Relaxed structures from a DFT study of these cases:
- Ni in place of one Al atom in the top plane of the Al/Ni-terminated NiAl(110) surface
- Ni in place of one Al atom 2.1 Å below the Al/Ni-terminated NiAl(110) surface
- Ni in place of one Al atom 4.2 Å below the Al/Ni-terminated NiAl(110) surface

They can include metastable forms, forms that only their symmetry keeps from distorting, and reference structures, such as a clean host or a free molecule. Many lattices were held, and may come from another functional. Learned potentials proposed many of the starting structures, and made any amorphous part.

A slab (35 Al and 37 Ni atoms), relaxed in rev-vdW-DF2 with the first 24 atoms held:
72
Lattice="8.6358 0 0 -2.8786 8.1419 0 0 0 23.7" pbc="T T F"
Ni 0 0 5.5
Al 6.237 0.678 5.5
Ni 3.838 1.357 5.5
Al 1.439 2.035 5.5
Ni -0.96 2.714 5.5
Al 5.277 3.392 5.5
Ni 2.879 4.071 5.5
Al 0.48 4.75 5.5
Ni -1.919 5.428 5.5
Al 4.318 6.106 5.5
Ni 1.919 6.785 5.5
Al -0.48 7.463 5.5
Al 4.318 0 7.535
Ni 1.919 0.678 7.535
Al -0.48 1.357 7.535
Ni 5.757 2.035 7.535
Al 3.358 2.714 7.535
Ni 0.959 3.392 7.535
Al -1.439 4.071 7.535
Ni 4.798 4.75 7.535
Al 2.399 5.428 7.535
Ni 0 6.106 7.535
Al -2.399 6.785 7.535
Ni 3.838 7.463 7.535
Al 6.237 0.677 9.569
Ni 3.838 1.357 9.569
Al 1.439 2.037 9.569
Ni -0.959 2.716 9.564
Al 5.277 3.393 9.57
Ni 2.883 4.067 9.558
Al 0.481 4.749 9.565
Ni -1.919 5.428 9.566
Al 4.317 6.107 9.565
Ni 1.915 6.789 9.558
Al -0.479 7.463 9.57
Ni 5.757 8.14 9.564
Al 4.316 0.007 11.604
Ni 1.916 0.678 11.607
Al -0.48 1.357 11.592
Ni 5.761 2.036 11.608
Al 3.361 2.707 11.604
Ni 0.958 3.399 11.61
Al -1.439 4.074 11.597
Ni 4.792 4.756 11.611
Al 2.399 5.428 11.575
Ni 0.005 6.1 11.611
Al 6.236 6.782 11.597
Ni 3.84 7.457 11.61
Al 6.243 0.682 13.638
Al 1.434 2.033 13.638
Ni 7.674 2.717 13.605
Al 5.279 3.395 13.64
Ni 2.879 4.061 13.577
Ni -1.919 5.428 13.603
Ni 1.919 6.795 13.578
Al -0.48 7.462 13.64
Ni -2.876 8.14 13.605
Ni 3.839 1.357 13.661
Al 0.504 4.76 13.661
Al 4.294 6.097 13.661
Ni 1.961 0.699 15.571
Ni 5.716 2.017 15.57
Ni 0.919 3.38 15.565
Ni 4.825 4.768 15.571
Ni 2.4 5.428 15.573
Ni -0.025 6.09 15.571
Ni 3.88 7.477 15.565
Al 7.17 4.056 15.745
Al -2.371 6.801 15.745
Al -0.479 1.357 15.752
Al 3.316 2.829 15.756
Al 1.483 8.028 15.756

A slab (35 Al and 37 Ni atoms), relaxed in rev-vdW-DF2 with the first 24 atoms held:
72
Lattice="8.6358 0 0 -2.8786 8.1419 0 0 0 23.7" pbc="T T F"
Ni 0 0 5.5
Al 6.237 0.678 5.5
Ni 3.838 1.357 5.5
Al 1.439 2.035 5.5
Ni -0.96 2.714 5.5
Al 5.277 3.392 5.5
Ni 2.879 4.071 5.5
Al 0.48 4.75 5.5
Ni -1.919 5.428 5.5
Al 4.318 6.106 5.5
Ni 1.919 6.785 5.5
Al -0.48 7.463 5.5
Al 4.318 0 7.535
Ni 1.919 0.678 7.535
Al -0.48 1.357 7.535
Ni 5.757 2.035 7.535
Al 3.358 2.714 7.535
Ni 0.959 3.392 7.535
Al -1.439 4.071 7.535
Ni 4.798 4.75 7.535
Al 2.399 5.428 7.535
Ni 0 6.106 7.535
Al -2.399 6.785 7.535
Ni 3.838 7.463 7.535
Ni 0.005 0.005 9.554
Al 6.236 0.675 9.561
Ni 3.833 1.365 9.571
Al 1.443 2.039 9.571
Ni -0.959 2.721 9.57
Al 5.277 3.393 9.561
Ni 2.878 4.064 9.57
Al 0.476 4.746 9.571
Ni -1.914 5.42 9.572
Al 4.318 6.11 9.561
Ni 1.913 6.78 9.554
Al -0.48 7.463 9.569
Ni 1.93 0.696 11.608
Al -0.474 1.354 11.592
Ni 5.763 2.004 11.568
Al 3.408 2.736 11.642
Ni 0.959 3.392 11.607
Al 7.146 4.048 11.643
Ni 4.791 4.781 11.569
Al 2.392 5.43 11.592
Ni -0.013 6.089 11.608
Al -2.396 6.797 11.592
Ni 3.838 7.463 11.601
Al 1.435 8.129 11.591
Al 6.224 0.713 13.607
Ni 3.83 1.341 13.619
Al 1.426 2.036 13.639
Ni -0.951 2.704 13.619
Ni 5.277 3.392 13.579
Ni 2.869 4.08 13.619
Al 0.492 4.749 13.64
Ni -1.912 5.443 13.619
Al 4.33 6.072 13.607
Ni 1.929 6.79 13.615
Al -0.481 7.463 13.639
Ni 5.746 8.137 13.615
Ni 5.761 2.016 15.518
Ni 4.793 4.768 15.518
Ni 3.837 7.463 15.529
Ni 1.921 0.683 15.571
Ni 0.959 3.392 15.576
Ni -0.003 6.101 15.571
Al 3.393 2.728 15.68
Al 7.161 4.056 15.68
Al 4.321 0 15.756
Al 8.15 1.356 15.76
Al 2.403 5.428 15.76
Al 6.232 6.784 15.756

A slab (35 Al and 37 Ni atoms), relaxed in rev-vdW-DF2 with the first 24 atoms held:
72
Lattice="8.6358 0 0 -2.8786 8.1419 0 0 0 23.7" pbc="T T F"
Ni 0 0 5.5
Al 6.237 0.678 5.5
Ni 3.838 1.357 5.5
Al 1.439 2.035 5.5
Ni -0.96 2.714 5.5
Al 5.277 3.392 5.5
Ni 2.879 4.071 5.5
Al 0.48 4.75 5.5
Ni -1.919 5.428 5.5
Al 4.318 6.106 5.5
Ni 1.919 6.785 5.5
Al -0.48 7.463 5.5
Al 4.318 0 7.535
Ni 1.919 0.678 7.535
Al -0.48 1.357 7.535
Ni 5.757 2.035 7.535
Al 3.358 2.714 7.535
Ni 0.959 3.392 7.535
Al -1.439 4.071 7.535
Ni 4.798 4.75 7.535
Al 2.399 5.428 7.535
Ni 0 6.106 7.535
Al -2.399 6.785 7.535
Ni 3.838 7.463 7.535
Ni 3.847 1.324 9.526
Ni 2.87 4.103 9.527
Ni 0.015 0.017 9.556
Al 6.242 0.676 9.56
Al 1.494 2.059 9.613
Ni -0.96 2.714 9.558
Al 5.222 3.369 9.613
Al 0.474 4.752 9.56
Ni 6.702 5.41 9.556
Al 4.32 6.117 9.56
Ni 1.919 6.785 9.578
Al -0.483 7.453 9.56
Al 4.293 0.061 11.586
Ni 1.895 0.644 11.598
Al 8.15 1.354 11.589
Ni 5.785 2.019 11.598
Ni 3.357 2.713 11.57
Ni 0.93 3.408 11.598
Al -1.434 4.073 11.589
Ni 4.82 4.782 11.598
Al 2.421 5.366 11.586
Ni 0.02 6.114 11.599
Al 6.236 6.784 11.591
Ni 3.816 7.455 11.599
Ni 0.008 0.012 13.61
Al 6.237 0.674 13.633
Ni 3.841 1.337 13.618
Al 1.487 2.055 13.572
Ni 7.675 2.713 13.605
Al 5.227 3.372 13.572
Ni 2.873 4.089 13.618
Al 0.476 4.753 13.633
Ni 6.705 5.414 13.61
Al 4.315 6.114 13.635
Ni 1.917 6.784 13.578
Al -0.481 7.454 13.634
Ni 1.908 0.693 15.537
Ni 5.752 2.052 15.537
Ni 0.96 3.374 15.537
Ni 4.804 4.734 15.538
Ni -0.007 6.103 15.56
Ni 3.84 7.465 15.56
Al 4.314 0.001 15.725
Al 8.152 1.361 15.739
Al 3.356 2.713 15.736
Al 7.195 4.066 15.739
Al 2.397 5.426 15.725
Al 6.234 6.784 15.745
